Relaxed structures: amorphous SiO2/HfO2 with an oxide layer of 75% B and 25% V

Each slab has the added oxide between SiO2 below and HfO2 above. Learned potentials melted, quenched and relaxed it. DFT then relaxed only its middle, for up to 12 steps.

A slab (B6Hf24O110Si24V2), relaxed in r2SCAN:
166
Lattice="10.5 0 0 0 10.5 0 0 0 29" pbc="T T F"
O 6.786 10.088 5.253
O 4.285 0.281 5.446
O 1.712 0.873 5.381
O 9.535 0.22 5.458
O 4.627 8.132 5.512
O 7.779 2.079 5.812
O 3.583 2.873 5.805
O 4.343 5.45 5.76
O 2.183 6.984 5.828
Si 5.308 9.598 5.864
Si 8.001 0.454 5.991
Si 3.167 1.306 6.014
O 9.868 6.897 6.137
Si 0.483 0.132 6.193
Si 3.774 6.914 6.224
O 8.024 4.979 6.404
O 0.832 9.074 6.466
Si 4.42 4.039 6.588
Si 0.841 7.464 6.616
Si 7.532 3.424 6.736
O 5.934 3.531 6.795
Si 8.569 6.41 7.027
O 7.524 7.674 7.269
O 5.565 9.463 7.461
O 7.997 10.326 7.52
O 0.487 0.898 7.64
O 3.092 1.121 7.619
O 3.866 6.94 7.869
Si 7.041 9.083 8.022
O 8.294 2.97 8.088
O 3.903 4.361 8.102
O 1.005 6.893 8.139
O 9.058 6.115 8.537
Si 1.804 0.98 8.585
Si 3.947 5.738 8.975
Si 10.438 6.554 9.359
O 1.663 10.045 9.37
Si 8.077 2.268 9.501
O 5.525 5.818 9.503
O 7.07 8.896 9.591
O 1.768 2.141 9.73
O 6.997 1.306 9.943
O 9.256 2.92 10.348
O 3.019 5.781 10.277
O 0.274 7.855 10.275
O 10.37 5.347 10.478
Si 1.059 9.24 10.649
O 7.672 4.922 10.919
Si 6.266 5.762 10.951
O 3.616 0.979 11.101
Si 9.215 4.373 11.09
Si 6.663 8.812 11.147
Si 2.454 2.115 11.217
O 5.15 9.35 11.431
O 10.38 10.032 11.414
O 6.638 7.229 11.499
O 2.997 3.571 11.632
O 2.434 9.071 11.557
Si 3.474 5.102 11.713
Si 3.744 10.033 11.825
O 5.092 5.136 11.912
O 7.802 9.503 12.034
O 1.45 1.6 12.397
Si 9.207 10.143 12.54
O 9.554 3.922 12.611
O 8.967 1.234 12.728
O 2.749 6.002 12.846
Si 8.757 2.689 13.352
O 7.203 3.15 13.393
O 3.689 10.382 13.422
B 1.635 1.604 13.753
O 9.658 9.398 13.905
Si 2.913 6.859 14.201
O 4.343 7.585 14.24
O 2.308 2.554 14.438
B 5.557 8.213 14.433
O 6.721 7.538 14.451
B 4.443 10.301 14.539
O 1.152 0.591 14.621
O 5.599 9.564 14.581
O 1.669 7.745 14.731
O 9.205 2.621 14.918
O 4.945 4.713 15.137
Hf 6.709 3.802 15.158
O 7.821 5.604 15.154
B 7.682 6.977 15.207
O 2.826 5.691 15.422
Hf 0.339 9.374 15.507
O 4.058 0.407 15.696
B 3.743 4.642 15.71
O 6.025 2.144 15.867
O 10.356 5.481 16.125
Hf 2.362 1.545 16.218
O 8.49 7.501 16.183
V 1.247 6.313 16.523
O 3.352 3.679 16.601
O 9.446 0.026 16.72
Hf 9.333 2.123 16.806
O 8.065 3.918 16.927
O 1.637 10.225 16.936
V 8.493 5.701 17.065
O 0.748 7.93 17.098
Hf 5.415 0.968 17.285
O 0.808 2.31 17.385
O 7.611 1.385 17.697
O 6.252 9.683 17.695
O 1.871 5.623 17.827
O 7.044 6.158 17.796
O 3.488 1.542 17.933
Hf 8.073 9.938 18.304
O 9.517 5.866 18.487
Hf 3.777 3.535 18.592
O 4.699 5.206 18.723
Hf 1.401 9.271 18.742
O 5.561 2.492 18.78
O 9.402 2.683 18.935
O 9.755 8.941 18.982
O 3.357 9.264 19.24
Hf 0.77 2.347 19.453
Hf 7.448 2.457 19.473
Hf 6.112 6.159 19.639
O 1.3 0.536 19.85
O 2.174 3.694 19.852
Hf 9.771 7.158 19.913
O 7.595 0.506 20.017
O 7.702 7.504 20.016
O 1.248 7.623 20.003
O 7.195 4.36 20.069
O 4.962 7.784 20.229
B 4.085 8.776 20.238
O 3.653 2.355 21.648
O 8.904 2.351 21.644
O 8.903 5.849 21.645
O 3.654 5.853 21.647
O 8.902 9.349 21.645
O 3.653 9.352 21.647
O 6.375 2.35 21.842
O 1.125 2.351 21.843
O 6.374 5.85 21.84
O 1.125 5.852 21.842
O 1.125 9.352 21.843
O 6.374 9.35 21.84
Hf 2.237 0.602 22.131
Hf 7.487 0.6 22.127
Hf 2.238 4.103 22.131
Hf 7.488 4.1 22.127
Hf 2.239 7.602 22.13
Hf 7.487 7.601 22.128
Hf 10.15 2.35 23.231
Hf 4.902 2.35 23.232
Hf 4.901 5.85 23.231
Hf 10.15 5.849 23.23
Hf 4.902 9.35 23.232
Hf 10.152 9.349 23.231
O 3.604 0.604 23.605
O 8.853 0.603 23.602
O 3.604 4.107 23.607
O 8.854 4.102 23.603
O 3.604 7.603 23.606
O 8.854 7.601 23.602
O 0.796 0.6 23.655
O 6.046 0.6 23.653
O 0.794 4.101 23.653
O 6.046 4.099 23.653
O 0.796 7.601 23.655
O 6.047 7.599 23.651

A slab (B6Hf24O110Si24V2), relaxed in r2SCAN:
166
Lattice="10.5 0 0 0 10.5 0 0 0 29" pbc="T T F"
O 10.209 9.089 5.305
O 7.659 10.104 5.296
O 9.969 1.146 5.393
O 5.818 1.536 5.41
O 5.078 9.391 5.37
O 4.571 6.675 5.486
O 2.568 8.235 5.505
O 1.618 2.688 5.656
Si 9.177 10.267 5.826
Si 6.171 0 5.871
O 4.926 4.071 5.857
O 2.42 5.132 5.897
O 7.561 3.459 6.045
Si 4.148 8.184 5.96
Si 1.2 8.951 6.019
O 1.77 10.483 6.031
Si 0.911 1.338 6.162
Si 6.017 2.934 6.249
Si 4.015 5.354 6.274
Si 1.333 4.062 6.49
O 10.188 4.301 6.497
Si 8.727 3.839 7.134
O 0.701 8.116 7.324
O 6.209 0.022 7.501
O 9.097 10.41 7.466
O 4.386 8.223 7.582
O 0.667 1.459 7.761
O 5.759 2.565 7.82
O 4.184 5.686 7.883
O 1.819 3.884 8.012
O 8.077 5.046 7.995
O 8.884 2.545 8.107
Si 9.695 1.157 8.352
Si 5.887 1.155 8.611
Si 4.749 7.035 8.643
O 6.361 6.863 8.853
Si 0.97 7.788 8.858
O 1.224 6.171 9.11
O 4.481 0.771 9.307
Si 7.387 5.715 9.296
O 2.228 8.731 9.255
Si 1.768 4.659 9.429
O 6.998 1.252 9.781
O 9.812 0.729 9.889
O 10.311 8.191 9.907
O 6.629 4.566 10.139
O 4.131 7.312 10.125
O 3.128 4.801 10.322
O 0.901 3.605 10.355
O 8.326 6.49 10.364
Si 3.002 8.371 10.634
Si 4.029 0.655 10.855
O 2.628 1.466 10.937
O 3.72 9.634 11.293
Si 6.904 1.399 11.403
Si 9.766 0.587 11.499
Si 1.525 2.552 11.456
Si 0.191 8.195 11.495
O 1.793 7.878 11.633
Si 6.573 4.311 11.742
O 5.335 1.079 11.754
Si 3.449 4.621 11.911
O 8.203 0.587 11.975
O 7.192 2.86 12.006
Si 8.266 6.711 11.975
O 10.379 9.686 12.034
O 0.24 1.769 12.084
O 5.011 4.324 12.123
O 9.828 7.082 12.31
O 2.453 3.447 12.45
O 7.534 5.365 12.534
O 7.385 7.943 12.568
O 3.165 5.94 12.811
B 7.057 8.458 13.8
O 6.135 9.487 13.8
B 2.426 6.069 13.94
O 1.396 5.27 14.288
O 4.769 0.66 14.81
O 5.339 3.437 14.795
O 2.797 7.077 14.839
B 5.799 10.249 14.9
O 7.604 7.997 14.982
O 2.697 2.842 15.203
O 0.317 0.331 15.336
V 4.338 2.332 15.329
O 10.423 2.724 15.369
B 10.143 1.463 15.67
Hf 1.232 4.113 15.839
O 10.35 7.668 16.106
O 6.463 10.084 16.08
B 2.737 6.859 16.176
O 9.02 1.31 16.546
Hf 0.886 9.319 16.468
O 2.773 5.586 16.724
Hf 7.638 8.67 16.837
O 10.444 5.384 16.854
B 9.923 6.612 16.898
O 2.597 8.008 16.951
O 4.41 2.376 17.09
O 8.901 6.992 17.835
O 6.167 7.924 17.908
O 10.124 9.672 17.852
O 1.856 3.286 17.962
O 2.079 10.337 17.961
V 8.46 1.422 18.146
O 7.51 2.818 18.118
O 7.673 10.335 18.309
Hf 3.234 1.577 18.479
Hf 3.427 4.784 18.535
O 5.439 4.958 18.583
O 4.567 0.059 18.767
Hf 3.456 8.721 18.752
O 3.773 6.704 19.036
O 9.848 1.655 19.206
O 4.293 2.94 19.545
Hf 5.813 6.791 19.583
Hf 0.564 10.123 19.634
Hf 6.255 3.399 19.651
Hf 0.658 3.453 19.72
Hf 6.24 10.025 19.749
O 9.988 4.987 19.788
Hf 9.175 6.812 19.895
O 1.849 1.496 20.108
O 2.193 4.728 20.136
O 10.041 8.501 20.148
O 2.095 8.838 20.111
O 6.98 1.451 20.201
O 7.266 5.219 20.209
O 7.406 8.198 20.182
O 4.885 8.543 20.185
O 0.747 3.246 21.823
O 5.998 3.248 21.827
O 0.752 6.749 21.825
O 6.001 6.746 21.826
O 6.001 10.249 21.827
O 0.75 10.25 21.825
O 3.276 3.248 22.024
O 8.527 3.247 22.022
O 3.28 6.746 22.023
O 8.529 6.747 22.02
O 3.279 10.248 22.023
O 8.527 10.247 22.029
Hf 2.165 1.496 22.308
Hf 7.415 1.497 22.312
Hf 2.166 4.997 22.309
Hf 7.415 4.997 22.309
Hf 2.167 8.497 22.309
Hf 7.416 8.497 22.311
Hf 4.751 3.247 23.414
Hf 10.002 3.246 23.41
Hf 4.753 6.745 23.413
Hf 10.002 6.746 23.41
Hf 4.753 10.247 23.412
Hf 10.005 10.246 23.413
O 0.8 1.498 23.782
O 3.607 1.497 23.835
O 6.049 1.499 23.785
O 8.859 1.499 23.838
O 0.798 4.997 23.78
O 3.606 4.997 23.838
O 6.048 4.996 23.783
O 8.857 4.997 23.833
O 0.8 8.498 23.781
O 3.609 8.498 23.835
O 6.049 8.495 23.783
O 8.858 8.494 23.837

A slab (B6Hf24O110Si24V2), relaxed in r2SCAN:
166
Lattice="10.5 0 0 0 10.5 0 0 0 30" pbc="T T F"
O 7.376 3.233 5.355
O 6.539 0.26 5.763
Si 7.037 1.801 6.14
O 9.09 5.178 6.255
O 6.461 5.6 6.309
Si 7.638 4.477 6.396
O 8.537 1.467 6.668
O 10.352 9.984 6.725
O 4.227 7.091 6.769
O 6.605 8.215 6.828
O 0.634 2.072 6.948
O 5.668 2.308 6.88
O 10.481 7.232 6.983
Si 6.073 9.755 6.98
Si 5.798 6.813 7.138
O 4.453 9.65 7.117
Si 9.944 0.983 7.255
O 3.15 3.108 7.345
O 2.06 8.692 7.25
O 0.946 4.693 7.357
Si 10.15 5.696 7.38
Si 0.469 8.68 7.5
Si 3.575 8.362 7.587
Si 1.544 3.213 7.686
O 7.687 3.846 7.894
Si 4.573 2.698 8.006
O 6.627 10.364 8.395
O 5.784 6.479 8.745
O 9.738 0.863 8.855
O 5.279 3.87 8.921
O 9.519 5.755 8.874
O 4.537 1.378 8.962
O 0.088 8.867 9.082
O 3.736 7.984 9.176
O 1.504 2.949 9.274
Si 6.876 3.673 9.278
Si 5.978 0.838 9.527
O 6.973 2.126 9.763
Si 10.432 10.262 9.842
Si 4.891 7.142 9.942
O 1.406 0.394 10.079
O 7.487 4.791 10.292
Si 8.858 5.699 10.333
Si 1.361 1.959 10.53
O 4.283 6.006 10.916
O 8.701 7.207 10.917
O 5.878 0.134 10.977
O 5.682 8.101 10.982
O 9.658 9.778 11.157
O 9.861 4.916 11.316
O 10.439 2.03 11.367
O 2.549 2.212 11.581
Si 9.014 8.479 11.892
Si 6.104 9.344 11.932
O 7.598 9.021 12.411
Si 4.089 6.356 12.493
O 3.411 7.781 12.715
O 2.38 10.367 12.841
Si 9.882 4.64 12.905
Si 2.438 1.464 13.023
Si 10.096 1.932 12.966
O 3.105 5.232 13.131
O 10.029 8.151 13.134
O 9.188 3.242 13.296
O 0.948 4.393 13.266
B 1.785 5.438 13.347
O 5.563 6.085 13.256
O 5.395 9.611 13.383
O 9.229 0.681 13.505
O 1.218 6.678 13.565
O 1.031 1.863 13.735
O 9.322 5.901 13.716
O 3.734 1.954 13.815
Hf 1.932 8.726 13.758
B 10.239 6.94 14.02
O 5.904 3.345 14.414
V 5.863 5.082 14.67
B 5.528 9.965 14.678
Si 4.871 2.162 14.902
Si 9.472 0.034 14.972
O 5.674 0.766 15.105
O 0.437 9.744 15.069
O 3.168 8.683 15.264
O 10.351 7.24 15.408
O 4.47 5.291 15.506
O 8.203 9.653 15.468
O 7.042 5.534 15.809
O 5.456 9.027 15.754
B 4.243 8.36 16.005
O 9.758 1.065 16.199
O 4.175 2.684 16.273
O 1.757 6.057 16.274
B 0.895 7.127 16.287
O 2.328 0.634 16.379
O 4.124 7.482 17.064
Hf 3.354 5.367 17.248
O 1.109 8.186 17.176
Hf 0.537 10.336 17.166
Hf 7.489 9.556 17.346
V 2.984 1.815 17.364
Hf 6.861 5.866 17.829
O 2.575 3.649 17.982
O 7.17 7.755 17.957
O 1.185 1.936 18.251
O 9.212 9.989 18.346
O 3.955 1.044 18.398
O 5.127 5.138 18.577
Hf 2.793 8.234 18.632
O 6.703 0.282 18.68
B 1.383 3.236 18.652
O 8.287 5.063 18.775
O 2.515 6.209 18.816
O 1.68 9.944 18.842
O 4.334 9.082 19.43
O 0.793 4.05 19.525
Hf 8.399 0.548 20.079
O 8.582 2.448 20.108
Hf 5.008 0.363 20.163
O 5.031 2.449 20.283
O 1.689 7.872 20.419
Hf 1.508 5.787 20.538
Hf 8.636 4.342 20.605
Hf 5.001 4.288 20.66
Hf 1.468 9.855 20.831
O 10.175 0.152 21.081
O 6.791 5.051 21.09
O 6.765 0.242 21.182
O 3.167 0.319 21.187
O 3.288 5.248 21.188
O 10.117 5.593 21.203
O 1.483 4.12 22.856
O 4.977 4.12 22.855
O 8.48 4.125 22.85
O 1.478 9.371 22.853
O 4.986 9.372 22.851
O 8.476 9.373 22.853
O 4.983 1.396 23.047
O 8.48 1.401 23.038
O 1.483 6.645 23.048
O 4.98 6.648 23.044
O 8.48 6.648 23.046
O 1.479 1.396 23.053
Hf 3.23 0.283 23.336
Hf 6.732 0.28 23.335
Hf 10.228 0.283 23.337
Hf 3.231 5.531 23.341
Hf 6.729 5.532 23.336
Hf 10.23 5.534 23.336
Hf 1.48 2.869 24.44
Hf 4.982 2.865 24.438
Hf 8.48 2.867 24.432
Hf 1.48 8.117 24.436
Hf 4.982 8.117 24.436
Hf 8.479 8.117 24.437
O 3.23 4.159 24.814
O 6.729 4.158 24.806
O 10.228 4.161 24.807
O 3.23 9.41 24.805
O 6.729 9.409 24.811
O 10.225 9.41 24.808
O 3.232 1.718 24.864
O 6.735 1.716 24.861
O 10.225 1.719 24.863
O 3.232 6.969 24.864
O 6.729 6.967 24.863
O 10.23 6.969 24.862

A slab (B6Hf24O110Si24V2), relaxed in r2SCAN:
166
Lattice="10.5 0 0 0 10.5 0 0 0 29" pbc="T T F"
O 6.931 1.698 5.201
O 6.355 4.455 5.43
O 7.755 9.486 5.425
O 8.863 3.273 5.55
O 6.727 7.056 5.7
Si 7.271 3.165 5.845
O 9.401 7.14 5.788
Si 6.895 0.259 6.002
O 0.881 2.665 6.038
O 5.298 10.439 6.004
O 4.234 6.1 6.115
Si 8.002 7.991 6.087
Si 5.842 5.8 6.245
O 1.516 6.285 6.253
O 3.029 1.208 6.622
O 3.01 3.944 6.645
Si 10.006 3.238 6.687
Si 2.876 5.554 6.838
Si 10.464 6.344 6.794
Si 2.219 2.569 6.957
O 10.113 4.796 7.133
Si 4.367 0.51 7.208
O 7.133 3.147 7.457
O 7.339 0.576 7.561
O 8.03 8.326 7.671
O 6.109 5.636 7.833
O 9.803 2.257 8.005
O 5.075 1.674 8.11
O 10.271 7.116 8.218
O 4.183 9.731 8.17
Si 6.678 1.872 8.328
O 2.779 5.827 8.438
O 1.797 2.549 8.536
Si 8.895 7.682 8.876
Si 6.389 6.35 9.241
O 5.634 7.764 9.155
Si 0.307 2.582 9.45
O 7.989 6.543 9.537
Si 4.799 9.081 9.541
Si 1.885 5.342 9.675
O 6.865 2.314 9.822
O 0.726 4.312 9.82
O 9.32 8.889 9.85
O 5.806 10.155 10.233
O 9.395 2.593 10.459
O 5.926 5.462 10.477
O 3.691 8.544 10.624
O 1.067 1.66 10.674
O 2.312 6.193 10.924
Si 7.909 2.479 11.03
O 1.163 8.499 10.998
Si 10.124 8.886 11.256
Si 2.525 7.769 11.413
Si 6.424 10.395 11.728
O 7.492 1.115 11.871
O 7.559 3.833 11.856
Si 6.531 5.089 11.945
O 10.068 10.345 11.922
Si 0.615 1.069 12.102
O 9.433 7.729 12.142
O 7.103 8.996 12.161
O 5.103 0.105 12.641
O 5.215 4.687 12.739
O 7.271 6.357 12.667
O 1.943 0.456 12.865
Si 7.958 7.819 12.861
O 2.721 7.646 13.007
O 10.471 2.068 13.224
O 4.128 2.233 13.212
B 4.314 0.936 13.325
B 2.249 0.111 14.144
O 0.753 4.092 14.124
B 0.099 2.89 14.283
Hf 4.387 3.918 14.294
O 8.339 8.25 14.396
O 3.601 0.279 14.469
B 0.215 5.266 14.544
Si 2.528 6.885 14.45
O 3.19 5.435 14.561
O 0.884 6.522 14.632
O 5.615 7.272 14.71
O 9.442 5.339 14.967
O 1.303 10.137 14.998
O 6.048 0.933 15.069
O 5.898 4.611 15.383
O 10.216 2.513 15.568
O 2.935 7.894 15.615
Hf 9.302 7.169 15.711
V 5.962 6.269 15.928
V 4.824 0.851 16.041
O 3.986 2.519 15.977
O 7.833 2.43 16.138
B 9.095 2.076 16.29
B 1.273 9.578 16.25
O 7.564 6.517 16.454
O 0.22 8.737 16.581
O 4.941 9.772 16.871
O 2.167 9.898 17.247
O 9.472 1.431 17.501
O 5.068 6.868 17.463
Hf 3.655 8.299 17.475
O 5.518 1.626 17.711
O 2.013 4.37 17.655
O 2.01 1.873 17.84
O 9.063 4.108 17.837
O 5.488 4.208 17.799
O 9.553 7.096 17.779
Hf 3.714 3.129 18.034
Hf 7.167 3.134 17.962
O 1.835 7.392 18.012
Hf 0.368 3.166 18.159
Si 0.32 8.046 18.303
O 0.17 9.577 19.012
O 7.33 9.843 18.957
Hf 5.574 0.274 19.215
Hf 2.074 0.421 19.158
Hf 8.981 0.37 19.23
Hf 8.919 5.695 19.248
Hf 5.55 5.753 19.239
O 3.797 9.727 19.231
Hf 2.081 5.723 19.263
O 3.75 4.544 19.513
O 7.254 4.513 19.488
O 3.788 1.754 19.648
O 7.365 1.803 19.576
O 0.329 4.571 19.569
O 0.264 1.716 19.687
O 7.257 6.964 19.678
O 3.81 7.054 19.651
O 0.256 7.115 19.758
O 2.034 0.624 21.328
O 5.537 0.625 21.328
O 9.032 0.618 21.325
O 2.029 5.873 21.326
O 5.535 5.875 21.323
O 9.038 5.868 21.324
O 2.035 3.149 21.517
O 9.034 3.144 21.52
O 5.534 3.151 21.514
O 2.034 8.399 21.517
O 5.534 8.401 21.515
O 9.036 8.395 21.517
Hf 0.285 2.03 21.809
Hf 3.784 2.034 21.809
Hf 7.283 2.031 21.81
Hf 0.284 7.279 21.81
Hf 3.783 7.285 21.807
Hf 7.283 7.282 21.805
Hf 2.034 4.617 22.908
Hf 5.534 4.618 22.905
Hf 9.034 4.616 22.909
Hf 2.035 9.866 22.91
Hf 5.535 9.867 22.908
Hf 9.034 9.864 22.908
O 0.282 0.656 23.28
O 3.784 0.658 23.28
O 7.285 0.658 23.284
O 0.285 3.465 23.335
O 3.785 3.468 23.334
O 7.281 3.468 23.335
O 0.281 5.906 23.285
O 3.783 5.909 23.276
O 7.284 5.909 23.276
O 0.285 8.715 23.336
O 3.785 8.716 23.336
O 7.283 8.716 23.332

A slab (B6Hf24O110Si24V2), relaxed in r2SCAN:
166
Lattice="10.5 0 0 0 10.5 0 0 0 29" pbc="T T F"
O 0.493 5.216 5.152
O 2.573 7.153 5.34
O 10.473 7.84 5.595
O 10.097 2.412 5.756
Si 1.056 6.641 5.778
O 5.292 7.533 5.86
O 3.752 9.564 5.892
O 7.954 8.522 6.005
Si 0.107 3.94 6.144
O 7.368 5.939 6.22
Si 3.743 7.962 6.192
O 5.491 1.182 6.359
Si 6.806 7.455 6.476
Si 9.496 8.738 6.548
O 10.063 10.273 6.482
O 2.925 1.389 6.631
Si 4.159 0.345 6.784
O 1.523 3.655 6.848
O 8.011 1.134 6.892
Si 9.605 1.288 6.864
O 6.892 3.44 7.013
O 9.396 4.462 7.082
Si 7.82 4.749 7.245
Si 6.64 1.864 7.29
O 1.114 6.364 7.37
Si 2.595 2.684 7.522
O 3.906 3.559 7.841
O 3.295 7.754 7.757
O 6.683 7.696 8.087
O 9.544 8.254 8.109
O 5.128 5.672 8.309
O 4.412 10.347 8.321
O 10.08 1.79 8.358
Si 2.109 6.927 8.502
O 7.615 5.301 8.764
O 6.284 1.548 8.855
O 2.072 2.208 8.958
Si 4.027 4.717 8.962
Si 6.416 6.373 8.972
O 2.716 5.627 9.214
O 1.213 7.824 9.505
Si 5.219 0.562 9.554
Si 0.651 1.898 9.618
Si 10.095 8.006 9.59
O 9.399 6.698 10.265
O 0.214 3.226 10.412
O 4.214 4.14 10.449
O 9.611 9.225 10.528
O 6.019 10.016 10.478
O 4.441 1.573 10.585
O 6.108 6.443 10.556
O 0.961 0.761 10.714
Si 4.641 2.944 11.422
O 8.523 3.125 11.671
O 6.246 3.748 11.651
B 7.28 2.745 11.823
Si 10.077 3.554 11.833
Si 6.349 5.544 11.881
Si 9.303 6.341 11.851
O 6.779 1.523 12.039
Si 6.439 10.39 12.021
O 10.311 5.123 12.113
O 2.219 9.221 12.083
Si 9.323 9.217 12.141
Si 1.332 0.093 12.184
O 7.861 5.751 12.298
O 7.778 9.601 12.415
O 9.579 7.695 12.675
O 10.347 10.243 12.798
O 4.073 2.874 12.887
O 5.319 5.865 13.003
O 5.195 10.139 12.959
O 0.135 2.735 13.095
O 2.25 0.83 13.284
Hf 3.42 9.57 13.662
B 4.271 6.372 13.786
O 3.962 7.668 13.789
O 1.544 4.486 14.31
Si 0.304 3.519 14.514
O 3.625 5.423 14.498
V 4.199 2.376 14.655
O 9.428 4.351 14.763
B 2.323 5.405 14.97
O 9.119 0.551 15.102
O 4.156 0.595 15.193
O 5.621 2.856 15.159
O 0.462 2.48 15.773
O 3.059 2.845 15.775
B 8.555 4.301 15.809
O 2.454 9.642 15.785
O 1.85 6.144 15.968
B 3.209 0.206 16.112
O 7.896 5.376 16.245
V 9.535 1.387 16.351
O 8.405 3.038 16.444
O 3 0.766 17.372
O 5.44 7.322 17.523
O 0.381 0.69 17.553
Hf 2.027 2.797 17.62
O 8.42 0.843 17.655
O 5.7 1.026 17.699
O 3.135 4.453 17.73
O 0.595 4.291 17.752
Hf 6.939 6.135 17.845
O 2.915 7.823 17.847
O 0.394 7.88 17.774
O 6.02 4.251 17.869
Hf 6.99 2.447 17.985
Hf 1.886 6.099 17.952
Hf 1.816 9.451 17.979
O 7.804 8.058 18.359
O 8.696 5.841 18.993
Hf 4.496 0.891 19.215
O 3.352 2.531 19.224
Hf 4.481 7.747 19.183
B 7.428 9.097 19.173
Hf 9.774 0.857 19.302
O 8.604 2.699 19.304
Hf 9.903 4.263 19.337
Hf 4.524 4.362 19.273
Hf 9.693 7.715 19.289
O 3.456 9.654 19.343
O 3.373 6.057 19.545
O 6.153 9.371 19.622
O 0.665 2.464 19.652
O 0.618 6.081 19.735
O 5.938 6.053 19.747
O 0.647 9.633 19.695
O 8.562 9.663 19.725
O 5.893 2.525 19.779
O 4.785 0.803 21.391
O 10.036 0.8 21.387
O 4.786 4.307 21.393
O 10.037 4.301 21.383
O 4.785 7.803 21.394
O 10.034 7.8 21.384
O 2.065 0.799 21.59
O 7.315 0.799 21.577
O 2.067 4.298 21.587
O 7.316 4.299 21.578
O 2.066 7.801 21.589
O 7.312 7.797 21.585
Hf 0.953 2.549 21.872
Hf 6.201 2.549 21.868
Hf 0.953 6.049 21.869
Hf 6.198 6.047 21.876
Hf 0.952 9.549 21.872
Hf 6.2 9.549 21.871
Hf 3.54 0.799 22.979
Hf 8.786 0.797 22.969
Hf 3.538 4.299 22.979
Hf 8.789 4.297 22.968
Hf 3.538 7.799 22.98
Hf 8.789 7.796 22.97
O 4.836 2.553 23.345
O 10.084 2.552 23.343
O 10.084 6.047 23.34
O 10.085 9.546 23.343
O 4.837 9.552 23.349
O 2.393 2.55 23.404
O 7.642 2.547 23.392
O 2.392 6.05 23.399
O 4.835 6.05 23.355
O 7.643 6.045 23.398
O 2.394 9.55 23.403
O 7.644 9.55 23.393

A slab (B6Hf24O110Si24V2), relaxed in r2SCAN:
166
Lattice="10.5 0 0 0 10.5 0 0 0 29" pbc="T T F"
O 1.396 0.926 5.298
O 4.021 1.155 5.34
O 2.792 8.955 5.345
O 6.609 2.054 5.494
O 0.823 3.657 5.604
O 9.337 1.757 5.745
Si 2.76 0.124 5.758
O 4.261 6.503 5.795
O 4.731 3.863 5.868
Si 0.438 2.083 5.988
Si 5.057 2.26 6.026
O 1.676 6.366 6.192
Si 2.963 7.455 6.176
O 9.622 5.495 6.405
Si 7.914 2.068 6.499
Si 0.707 5.04 6.542
Si 5.08 5.308 6.593
O 6.716 5.609 6.606
O 8.079 3.522 7.203
Si 8.201 5.135 7.175
O 2.84 0.066 7.378
O 0.707 1.94 7.57
O 5.08 1.998 7.639
O 7.493 1.018 7.689
O 3.342 8.028 7.653
O 5.368 9.921 7.952
O 1.086 4.467 8.054
O 4.499 5.243 8.123
Si 3.788 9.513 8.146
Si 6.01 0.874 8.368
O 8.447 5.785 8.632
Si 0.792 3.009 8.773
O 9.508 8.154 9.183
O 9.929 2.835 9.647
Si 4.076 5.849 9.583
O 3.693 9.542 9.749
Si 8.901 6.769 9.781
O 5.285 6.897 9.771
O 9.747 0.245 9.921
O 2.013 2.937 9.866
O 2.695 6.665 9.903
O 6.213 0.977 9.961
Si 10.121 9.209 10.252
O 1.169 8.794 10.36
O 9.937 5.916 10.665
O 7.704 7.256 10.704
Si 9.834 1.639 10.753
O 4.098 4.747 10.802
Si 6.176 7.15 11.086
Si 2.096 7.66 11.063
Si 4.282 9.42 11.259
Si 5.779 1.355 11.49
Si 1.675 2.887 11.467
O 5.778 2.971 11.478
O 0.73 1.575 11.576
O 5.675 8.624 11.564
O 9.454 8.952 11.692
O 4.436 0.459 11.75
O 8.744 2.044 11.864
O 0.851 4.175 12.006
Si 5.206 4.409 11.961
O 6.095 5.782 11.983
O 3.169 8.482 11.967
Si 0.186 5.638 12.057
O 1.333 6.761 12.172
O 2.907 2.684 12.497
O 6.734 0.857 12.705
Si 9.191 9.067 13.246
Si 8.135 1.446 13.263
O 9.621 5.81 13.278
O 4.921 4.132 13.527
O 7.79 8.303 13.54
O 9.087 0.158 13.705
O 1.518 0.853 14.111
V 2.8 1.937 14.123
O 10.485 8.668 14.116
B 7.47 7.298 14.398
O 4.136 1.198 14.523
O 8.066 2.373 14.554
B 9.585 6.022 14.628
O 6.259 6.8 14.631
B 5.114 4.446 14.839
O 8.558 6.8 15.176
Hf 0.327 10.191 15.348
O 4.168 5.286 15.406
O 10.438 5.43 15.481
O 2.362 2.954 15.671
O 6.056 3.912 15.664
O 3.743 8.076 16.025
O 1.896 6.591 16.076
B 2.43 7.867 16.076
O 1.623 8.976 16.291
Hf 5.35 6.957 16.418
O 9.255 9.687 16.392
Hf 7.53 2.837 16.5
O 6.473 8.718 16.491
B 0.531 6.112 16.594
B 2.209 2.154 16.85
O 1.543 0.999 16.855
Hf 2.812 4.742 16.865
O 9.257 1.698 17.04
O 10.304 7.102 17.284
Hf 8.419 8.037 17.271
O 7.053 6.417 17.491
O 6.575 1.503 17.575
O 0.974 5.166 17.643
O 4.111 5.8 17.836
O 3.925 0.31 17.893
O 2.812 2.82 17.921
Hf 5.783 9.936 17.959
V 9.181 0.39 18.177
Hf 2.095 9.856 18.286
O 7.637 3.815 18.371
O 7.801 9.715 18.427
O 0.091 10.038 18.577
O 4.906 8.295 18.651
O 2.063 7.988 19.002
O 8.777 7.444 19.157
Hf 7.52 5.806 19.325
Hf 0.354 6.482 19.31
Hf 3.895 1.685 19.48
Hf 3.828 6.844 19.55
O 8.842 1.19 19.644
Hf 6.979 2.262 19.586
O 5.241 3.102 19.691
O 2.324 0.424 19.941
O 5.659 0.524 19.858
O 9.38 5.229 19.977
O 2.145 5.646 19.97
O 5.626 5.829 20.005
O 0.378 1.61 21.599
O 3.888 1.61 21.601
O 7.378 1.61 21.602
O 0.383 6.861 21.599
O 3.886 6.859 21.6
O 7.38 6.861 21.6
O 0.383 4.33 21.788
O 3.885 4.329 21.79
O 7.387 4.33 21.792
O 0.379 9.581 21.802
O 3.882 9.58 21.799
O 7.377 9.579 21.801
Hf 2.13 0.192 22.083
Hf 5.63 0.197 22.088
Hf 9.127 0.193 22.085
Hf 2.134 5.444 22.077
Hf 5.635 5.447 22.077
Hf 9.134 5.445 22.078
Hf 0.381 2.857 23.182
Hf 3.883 2.858 23.184
Hf 7.383 2.859 23.186
Hf 0.379 8.104 23.188
Hf 3.881 8.105 23.188
Hf 7.377 8.104 23.189
O 2.131 1.558 23.555
O 5.631 1.562 23.565
O 9.128 1.559 23.558
O 2.131 4 23.602
O 5.633 4.005 23.603
O 9.135 4.003 23.608
O 2.13 6.805 23.555
O 5.632 6.807 23.559
O 9.131 6.807 23.557
O 2.13 9.248 23.611
O 9.127 9.248 23.613
O 5.628 9.251 23.617
